Relaxed structures: Sc3Hf on amorphous ZrO2

The learned potential PET-MAD made the oxide and the electrode by melting and quenching. DFT then relaxed the atoms toward forces of 0.1 eV/Å.

A periodic stack of oxide and electrode (Hf13O84Sc37Zr42), relaxed in r2SCAN:
176
Lattice="10.5 0 0 0 10.5 0 0 0 25.0188" pbc="T T T"
Zr 6.666 8.201 0.161
Zr 8.041 1.374 0.331
Zr 4.138 10.313 0.363
Zr 3.771 3.179 0.668
O 7.625 3.439 0.729
O 1.97 2.331 0.991
O 7.184 10.148 1.012
O 9.946 1.996 1.112
O 10.387 4.512 1.05
O 6.056 6.389 1.106
Zr 9.854 6.495 1.063
O 2.23 10.124 1.211
O 4.96 8.709 1.299
O 2.389 7.221 1.536
O 8.292 7.975 1.516
O 4.791 1.369 1.64
O 3.938 4.694 1.957
O 10.427 10.01 2.012
Zr 4.262 6.922 2.156
Zr 8.927 3.516 2.377
O 8.525 5.552 2.404
Zr 1.075 1.411 2.5
O 7.899 1.498 2.589
Zr 8.433 9.641 2.628
O 0.074 7.125 2.833
Zr 1.583 8.574 2.775
Zr 6 1.211 3.533
O 3.502 8.511 3.467
O 2.736 2.622 3.556
O 10.485 2.733 3.586
O 5.854 3.292 3.745
O 1.675 0.086 4.001
O 4.66 6.248 3.997
O 6.901 9.889 3.966
Zr 4.077 4.281 4.108
Zr 9.08 6.343 4.197
O 8.503 4.113 4.418
O 9.037 8.464 4.394
O 4.472 0.474 4.876
O 1.405 8.191 4.982
Zr 2.717 1.551 5.248
O 0.136 5.479 5.194
O 7.262 6.534 5.222
Zr 3.389 9.144 5.39
O 6.881 1.695 5.516
Zr 10.217 3.45 5.57
Zr 6.802 3.816 5.62
Zr 7.32 8.548 5.738
Zr 0.06 9.752 5.656
O 3.063 5.314 5.799
O 4.361 2.991 5.944
O 5.274 8.501 5.872
O 10.143 1.344 6.026
Zr 5.05 6.328 6.192
O 1.606 2.908 6.298
Zr 1.471 6.593 6.412
O 1.926 10.432 6.518
O 8.721 9.784 6.619
Sc 5.218 1.349 6.862
O 8.686 3.407 6.91
Sc 8.287 1.262 6.975
O 3.191 7.832 7.184
O 6.401 5.049 7.299
Sc 3.022 3.888 7.363
Sc 0.938 1.546 7.893
Sc 5.225 8.808 8.182
Sc 1.999 9.293 8.314
Hf 7.453 6.516 8.498
Sc 9.276 9.017 8.458
Hf 9.017 3.776 8.94
Sc 5.521 4.154 8.985
Hf 0.193 6.311 9.23
Sc 3.205 6.69 9.163
Sc 6.814 1.348 9.637
Hf 3.785 1.431 9.655
Sc 1.798 3.8 10.168
Sc 9.756 1.273 10.622
Sc 7.268 9.022 10.775
Hf 3.807 9.109 11.021
Sc 0.506 8.721 11.141
Hf 8.616 6.371 11.313
Sc 5.528 6.473 11.336
Sc 7.192 3.742 11.432
Hf 4.28 3.436 11.867
Sc 2.092 1.177 12.116
Sc 2.442 6.401 12.295
Sc 5.594 0.687 12.472
Sc 10.357 4.115 12.46
Hf 9.236 10.028 13.22
Hf 7.135 7.86 13.482
Sc 8.091 2.114 13.57
Sc 10.126 7.111 13.902
Hf 2.466 3.953 14.102
Hf 7.984 5.106 14.085
Sc 4.326 8.821 14.084
Sc 1.469 9.406 14.204
Hf 0.481 1.825 14.734
Sc 5.006 6.072 14.717
Hf 3.428 1.196 14.807
Sc 5.579 3.224 14.78
Sc 7.025 10.3 15.53
Sc 2.311 6.625 15.974
Sc 10.476 4.843 16.173
Sc 8.14 7.126 16.355
Sc 10.015 10.099 16.552
Sc 8.338 2.573 16.779
Sc 2.738 3.277 16.913
Sc 5.197 1.547 17.297
Sc 5.343 8.371 17.332
Sc 2.595 10.17 17.368
O 1.319 5.865 17.714
O 9.845 3.882 17.839
Sc 5.539 5.203 17.861
O 9.109 6.458 18.13
O 0.743 0.018 18.322
O 4.597 3.341 18.336
O 3.585 8.752 18.565
O 1.842 2.922 18.746
Zr 7.56 10.413 18.694
O 8.319 1.961 18.823
Zr 10.466 2.088 18.907
Zr 2.788 6.855 18.949
O 6.163 8.893 19.234
O 5.84 1.124 19.254
Zr 10.409 5.339 19.278
Zr 7.651 7.251 19.355
O 9.014 8.96 19.378
Zr 6.667 3.021 19.619
O 6.946 5.071 19.556
O 4.336 5.709 19.643
Zr 3.328 3.766 19.934
Zr 4.526 10.161 19.92
Zr 0.278 9.565 20.125
O 1.43 7.886 20.177
O 1.84 5.226 20.317
O 9.957 3.641 20.37
O 10.181 0.97 20.728
O 2.329 10.185 21.005
O 9.331 6.141 21.143
O 5.108 3.67 21.151
O 6.786 7.24 21.222
O 7.497 10.257 21.247
O 7.611 2.442 21.418
O 4.404 8.488 21.371
O 4.657 0.933 21.657
O 2.49 2.977 21.7
Zr 5.525 5.791 21.732
Zr 8.918 4.043 22.037
Zr 2.536 8.222 22.05
Zr 6.255 9.005 22.198
O 10.237 9.242 22.192
O 3.584 6.215 22.315
Zr 8.883 0.684 22.352
Zr 2.661 1.086 22.465
Zr 1.981 5.011 22.509
O 7.002 4.561 22.688
O 1.138 6.89 22.72
Zr 5.696 2.396 22.75
Zr 9.558 7.384 22.878
O 0.097 4.541 23.123
O 7.864 8.521 23.418
O 9.221 2.547 23.486
O 6.994 1.191 23.623
O 5.884 6.704 23.613
O 1.066 1.25 23.702
O 2.52 9.55 23.653
O 5.388 9.466 23.963
O 3.988 1.511 24.063
O 9.318 0.094 24.342
O 5.233 3.738 24.318
O 2.41 4.058 24.276
O 8.595 6.1 24.375
Zr 0.494 3.119 24.639
Zr 6.768 5.101 24.746
O 0.007 7.985 24.76
Zr 0.676 9.903 24.753

A periodic stack of oxide and electrode (Hf13O84Sc37Zr42), relaxed in r2SCAN:
176
Lattice="10.5 0 0 0 10.5 0 0 0 25.1448" pbc="T T T"
Zr 7.865 2.368 0.043
Zr 3.338 8.493 0.033
Zr 8.165 9.166 0.001
Zr 2.034 5.537 0.108
O 0.609 0.849 0.409
Zr 2.091 2.251 0.633
O 5.933 1.647 0.669
O 4.277 6.449 0.664
O 8.443 0.571 0.835
O 6.438 4.439 0.839
O 7.878 6.706 1.107
O 1.961 7.36 1.21
O 6.515 8.96 1.206
Zr 4.867 3.506 1.645
O 2.604 4.12 1.595
O 0.309 5.357 1.66
Zr 5.233 0.022 1.922
O 3.492 1.381 1.946
Zr 8.811 4.999 1.935
O 9.323 8.995 1.897
O 8.364 2.859 2.003
Zr 9.962 0.584 2.202
O 3.934 8.876 2.177
O 0.969 2.156 2.526
Zr 0.447 7.729 2.716
Zr 3.925 6.833 2.907
Zr 7.553 8.176 2.902
O 1.05 9.868 2.939
O 5.748 2.417 3.125
O 5.993 6.935 3.095
Zr 1.266 4.272 3.337
O 4.516 4.738 3.282
O 9.21 6.814 3.349
O 6.605 10.121 3.373
O 9.812 4.056 3.611
O 1.935 6.345 3.608
Zr 2.313 0.855 3.668
O 9.178 0.978 4.025
Zr 7.862 2.584 4.061
O 7.496 4.678 4.147
O 2.659 2.979 4.319
O 4.07 0.433 4.623
Zr 4.691 3.042 4.852
O 4.1 6.97 4.928
O 7.163 8.255 5.037
Zr 6.226 6.206 5.083
O 1.301 1.104 5.447
O 6.391 1.799 5.404
Zr 6.15 10.296 5.369
O 0.889 4.848 5.466
Sc 9.266 4.818 5.471
Zr 1.933 6.864 5.733
O 8.912 2.899 5.858
O 5.408 4.553 5.973
Zr 9.918 0.947 6.349
Sc 1.794 3.26 6.447
O 8.002 6.168 6.41
Zr 8.769 8.315 6.545
O 7.866 10.339 6.559
Zr 2.923 0.314 6.749
O 3.787 2.353 6.668
O 2.583 8.658 6.79
O 0.198 7.181 6.963
O 5.057 9.965 7.109
Sc 4.178 5.249 7.377
Sc 0.884 8.975 7.98
Sc 4.319 8.245 8.103
Sc 7.035 6.389 8.287
Sc 6.783 10.385 8.416
Sc 3.983 2.519 8.711
Sc 10.323 6.327 8.879
Hf 1.1 1.447 9.098
Sc 6.877 3.224 9.798
Hf 8.688 8.527 9.803
Sc 2.116 4.382 10.153
Hf 4.87 5.531 10.21
Sc 3.518 0.03 10.394
Hf 5.971 8.171 10.836
Sc 9.802 3.754 10.856
Sc 9.18 0.881 11.029
Sc 0.743 9.266 11.002
Hf 7.833 5.958 11.237
Sc 6.33 0.531 11.655
Hf 4.391 2.897 11.874
Sc 3.176 7.667 11.886
Hf 1.451 1.861 12.185
Hf 0.092 6.499 12.271
Hf 8.662 8.757 12.827
Sc 7.304 3.295 12.918
Hf 5.301 5.8 13.097
Sc 2.482 4.735 13.243
Hf 3.801 0.292 13.444
Sc 5.815 8.738 13.935
Sc 1.133 9.671 13.869
Sc 10.268 3.875 14.117
Sc 8.017 6.087 14.232
Sc 9.307 1.031 14.388
Hf 6.282 1.07 14.938
Sc 3.017 7.545 14.979
Hf 1.993 1.93 15.218
Sc 4.732 3.642 15.262
Sc 10.421 7.277 15.261
Sc 7.575 3.722 16.209
Sc 1.938 4.804 16.401
Sc 5.802 6.723 16.38
Sc 7.986 9.283 16.447
Sc 4.251 10.038 16.667
Sc 0.978 9.741 17.091
Sc 10.338 2.694 17.286
Zr 6.503 1.339 17.973
Sc 3.095 2.536 17.965
O 8.188 2.806 17.975
Sc 3.162 6.994 18.182
Sc 9.932 6.658 18.277
O 7.635 10.085 18.349
O 5.327 6.636 18.398
O 3.039 4.788 18.477
Zr 5.143 4.642 18.709
O 5.051 10.409 18.846
O 4.952 2.515 18.934
O 0.443 10.004 19.072
O 1.311 6.692 19.242
O 7.95 7.631 19.215
Zr 5.892 8.501 19.15
O 0.055 2.846 19.359
Zr 1.289 4.588 19.608
O 9.452 5.173 19.694
Zr 9.033 9.493 19.759
Zr 8.57 3.206 19.961
O 2.557 2.596 20.133
O 6.889 4.693 20.096
O 3.743 7.813 20.093
Zr 1.754 8.6 20.233
Zr 0.959 1.172 20.343
O 2.74 0.006 20.392
Zr 4.353 1.162 20.5
O 9.203 1.104 20.573
O 9.939 7.846 20.698
O 6.749 2.08 20.771
Zr 8.087 6.37 20.779
O 4.413 4.886 20.922
O 6.123 7.307 21.227
O 7.537 9.642 21.266
O 0.954 4.446 21.733
O 0.617 9.834 21.703
Zr 6.051 3.868 21.912
Zr 3.935 6.572 21.901
O 1.994 7.332 21.884
O 8.425 3.81 21.975
O 5.035 0.134 22.181
Zr 7.837 1.042 22.22
O 0.947 1.91 22.208
O 4.338 2.589 22.191
O 9.126 6.33 22.535
Zr 6.101 8.878 22.608
Zr 2.448 3.36 22.688
Zr 0.193 7.773 22.771
O 6.008 5.331 23.248
Zr 9.921 4.561 23.257
O 6.619 2.434 23.425
O 3.045 5.282 23.396
O 4.478 7.845 23.472
Zr 0.704 0.338 23.566
O 9.2 1.592 23.618
O 7.038 10.36 23.801
O 2.606 1.322 23.911
O 7.174 7.779 23.938
O 9.729 9.21 23.858
Zr 4.823 1.357 23.991
O 0.495 6.227 24.112
O 1.806 9.055 24.073
O 1.192 3.668 24.407
O 3.953 3.055 24.904
O 8.902 4.197 24.981
Zr 6.207 6.268 25.022
O 4.444 10.166 25.082

A periodic stack of oxide and electrode (Hf13O84Sc37Zr42), relaxed in r2SCAN:
176
Lattice="10.5 0 0 0 10.5 0 0 0 25.2326" pbc="T T T"
Zr 8.967 9.22 0.206
O 2.824 0.687 0.346
Zr 3.712 7.368 0.286
Zr 7.251 5.814 0.441
O 8.747 2.374 0.626
O 4.87 9.109 0.599
O 1.341 2.853 0.723
Zr 10.093 4.125 0.665
O 0.215 0.077 0.923
O 5.245 6.249 0.89
O 2.069 8.422 0.915
Zr 6.647 2.418 1.104
O 7.44 7.884 1.077
O 9.888 7.962 1.559
O 5.5 0.844 1.734
O 1.031 5.168 1.675
O 8.1 10.282 1.8
O 6.42 4.276 1.871
O 8.821 5.407 1.885
O 3.489 4.091 1.987
Zr 2.343 10.14 2.027
Zr 1.051 7.07 2.236
Zr 9.646 1.231 2.258
Zr 6.15 9.414 2.27
O 10.04 3.223 2.663
O 3.264 6.943 2.688
Zr 1.855 3.312 2.931
O 7.635 2.173 2.988
Zr 5.188 5.748 2.967
Zr 8.366 7.27 3.011
O 1.357 1.16 3.083
O 3.953 9.713 3.282
Zr 8.045 4.219 3.407
O 6.085 7.666 3.401
O 1.481 8.956 3.596
O 10.431 6.835 3.833
O 9.527 0.522 4.16
O 6.435 10.331 4.239
O 3.545 2.437 4.254
O 6.138 4.513 4.437
O 1.269 4.25 4.528
O 8.338 5.856 4.636
Zr 3.173 7.851 4.592
Zr 4.523 0.658 4.841
O 8.528 8.44 4.786
Zr 7.792 1.358 4.898
O 4.05 5.917 5.025
Zr 0.795 10.396 5.057
O 8.663 3.266 5.309
O 5.964 2.176 5.567
Zr 4.417 3.728 5.6
Zr 9.975 7.248 5.732
O 4.706 8.455 5.841
O 2.778 10.39 5.811
O 1.643 7.409 5.897
Zr 6.825 8.922 5.948
O 0.657 1.63 6.117
Zr 0.365 3.647 6.191
Zr 7.54 4.897 6.368
O 7.958 0.29 6.611
O 0.006 9.24 6.563
O 6.868 6.902 6.699
O 2.565 3.731 6.76
O 9.678 5.356 6.757
Sc 4.822 6.623 6.922
Sc 2.44 1.63 7.246
O 5.567 4.596 7.172
Sc 6.305 1.325 7.483
Sc 4.137 9.63 7.571
Sc 1.429 8.011 7.975
Sc 9.339 10.201 8.049
Sc 2.53 4.458 8.665
Sc 9.709 5.17 8.805
Sc 7.342 7.25 8.763
Sc 5.718 4.495 9.281
Sc 4.371 1.504 9.607
Hf 0.518 2.417 9.625
Sc 6.497 9.801 9.842
Hf 3.97 7.564 9.929
Hf 2.134 10.116 10.043
Sc 8.093 2.276 10.235
Sc 9.521 8.381 10.785
Sc 1.127 5.992 10.918
Sc 7.977 5.223 11.414
Sc 2.665 2.468 11.618
Sc 0.031 0.623 12.003
Hf 5.666 2.647 12.003
Sc 3.893 5.485 12.239
Sc 6.462 7.658 12.213
Hf 4.507 10.162 12.198
Hf 2.205 8.287 12.315
Sc 0.008 3.647 12.548
Hf 7.598 0.161 12.632
Sc 7.934 3.053 13.852
Hf 10.103 8.804 13.986
Hf 1.51 6.164 14.18
Sc 2.28 0.083 14.366
Sc 2.924 3.202 14.535
Sc 8.738 6.086 14.547
Hf 4.101 7.84 14.502
Hf 5.486 1.397 14.588
Sc 5.616 4.725 14.854
Hf 9.635 0.972 14.988
Sc 7.051 9.113 15.076
Sc 0.358 3.747 15.879
Sc 1.714 8.34 16.589
Sc 3.224 5.568 16.654
Hf 4.516 9.958 16.714
Sc 8.024 3.769 16.919
Sc 7.178 0.903 17.133
Sc 6.772 6.726 17.089
Sc 1.61 1.085 17.232
Sc 4.424 2.665 17.231
Sc 9.299 9.305 17.267
Sc 9.976 6.225 17.566
O 0.482 10.191 18.311
O 7.932 5.314 18.368
O 2.101 7.737 18.499
O 3.528 5.32 18.743
O 4.495 9.21 18.661
O 2.607 2.179 18.795
O 8.159 10.387 18.825
O 5.888 7.003 18.976
O 8.167 2.594 19.051
Zr 1.724 4.059 19.083
Zr 9.753 1.151 19.34
O 5.228 2.836 19.296
Zr 5.618 4.927 19.337
Zr 3.939 0.724 19.418
O 0.169 5.517 19.381
Zr 6.489 9.117 19.405
Zr 3.832 7.405 19.569
Zr 9.023 4.399 19.876
Zr 0.771 8.596 19.887
O 5.767 0.391 20.367
O 0.119 2.905 20.367
O 2.567 9.975 20.361
Zr 6.778 2.056 20.605
O 7.022 4.343 20.754
O 10.375 10.281 20.771
O 4.904 8.487 21.041
O 2.335 4.397 21.12
O 4.777 5.74 21.165
O 2.414 7.484 21.213
O 10.003 7.784 21.327
O 7.473 8.77 21.283
O 8.396 1.215 21.633
O 9.341 4.715 21.892
Zr 0.77 3.654 22.207
Zr 3.126 9.299 22.178
Zr 9.144 9.566 22.232
O 6.41 2.599 22.484
Zr 3.1 5.832 22.508
Zr 6.163 4.633 22.71
Zr 6.102 8.361 22.777
O 1.052 5.578 22.975
Zr 9.805 6.46 22.954
O 4.784 10.085 23.146
O 1.76 10.293 23.206
O 4.349 4.459 23.405
O 3.982 7.623 23.438
O 2.137 2.718 23.485
O 6.805 6.483 23.463
Zr 8.178 2.063 23.631
O 10.133 2.929 23.842
O 9.916 8.297 23.82
O 7.539 9.223 23.819
O 9.528 0.399 23.901
Zr 1.002 1.172 24.442
O 7.165 3.96 24.479
O 6.809 1.09 24.697
O 9.255 5.647 24.725
O 2.771 5.737 24.78
Zr 4.793 0.532 24.943
O 4.787 2.585 25.225
Zr 3.18 3.754 25.189
